Relaxed structures: Fm-3m Rb2O(110) on Pm-3m Ca3SnO(110)

1 cell of Rb2O(110) on 1 of Ca3SnO(110), with [1-10] along [001]; the film is strained by +1.4% and +1.4% in the plane and −1.2% along its normal. The learned potential PET-MAD placed the film on the substrate, for up to three pairs of terminations. DFT then relaxed up to 6 Å on each side of the interface, with the rest of the substrate held and the rest of the film rigid, and the same atoms of each slab alone.

The interface (21 Ca, 15 O, 16 Rb and 7 Sn atoms), relaxed in r2SCAN+rVV10:
59
Lattice="4.8088 0 0 0 6.8006 0 0 0 56" pbc="T T F"
Ca 2.397 5.445 7.073
Ca 4.806 3.309 8.383
O 2.398 3.603 8.427
Sn 4.805 6.731 8.478
Ca 2.404 1.62 9.915
Ca 2.404 5.021 10.257
Ca 4.808 0.031 11.82
Sn 4.806 3.364 11.837
O 2.401 6.799 11.85
Ca 2.404 1.7 13.508
Ca 2.404 5.101 13.508
Sn 0 0 15.209
Ca 0 3.4 15.209
O 2.404 3.4 15.209
Ca 2.404 1.7 16.909
Ca 2.404 5.101 16.909
Ca 0 0 18.609
O 2.404 0 18.609
Sn 0 3.4 18.609
Ca 2.404 1.7 20.309
Ca 2.404 5.101 20.309
Sn 0 0 22.009
Ca 0 3.4 22.009
O 2.404 3.4 22.009
Ca 2.404 1.7 23.709
Ca 2.404 5.101 23.709
Ca 0 0.025 25.414
Sn 0 3.366 25.364
O 2.405 6.79 25.387
Ca 2.405 5.029 26.983
Ca 2.405 1.567 27.325
Ca 0.001 3.323 28.581
O 2.405 3.49 28.656
Sn 0.002 6.717 28.836
Ca 2.407 5.174 30.262
Rb 0.01 2.747 32.16
O 2.409 4.694 32.402
Rb 0.005 6.186 32.584
O 0.008 1.38 34.677
Rb 2.413 3.09 34.665
Rb 2.411 6.535 34.768
Rb 0.008 3.134 37.043
O 2.412 4.834 37.043
Rb 0.008 6.534 37.043
O 0.008 1.433 39.385
Rb 2.412 3.134 39.385
Rb 2.412 6.534 39.385
Rb 0.008 3.134 41.727
O 2.412 4.834 41.727
Rb 0.008 6.534 41.727
O 0.008 1.433 44.069
Rb 2.412 3.134 44.069
Rb 2.412 6.534 44.069
Rb 0.007 3.155 46.412
Rb 0.006 6.51 46.41
O 2.406 4.836 46.599
O 4.805 1.434 48.507
Rb 2.408 3.055 48.879
Rb 2.417 6.629 48.874

The strained slab of Fm-3m Rb2O(110) alone (8 O and 16 Rb atoms), relaxed in r2SCAN+rVV10:
24
Lattice="4.8088 0 0 0 6.8006 0 0 0 30.24" pbc="T T F"
Rb 0.011 3.194 6.853
Rb 0.005 6.423 6.853
O 2.408 4.807 7.18
O 0.009 1.405 9.11
Rb 2.414 3.078 9.28
Rb 2.412 6.532 9.28
Rb 0.009 3.104 11.606
O 2.414 4.804 11.606
Rb 0.009 6.504 11.606
O 0.009 1.404 13.948
Rb 2.414 3.104 13.948
Rb 2.414 6.504 13.948
Rb 0.009 3.104 16.29
O 2.414 4.804 16.29
Rb 0.009 6.504 16.29
O 0.009 1.404 18.632
Rb 2.414 3.104 18.632
Rb 2.414 6.504 18.632
Rb 0.009 3.125 20.975
Rb 0.007 6.48 20.973
O 2.408 4.806 21.162
O 4.807 1.404 23.07
Rb 2.409 3.025 23.442
Rb 2.418 6.599 23.437
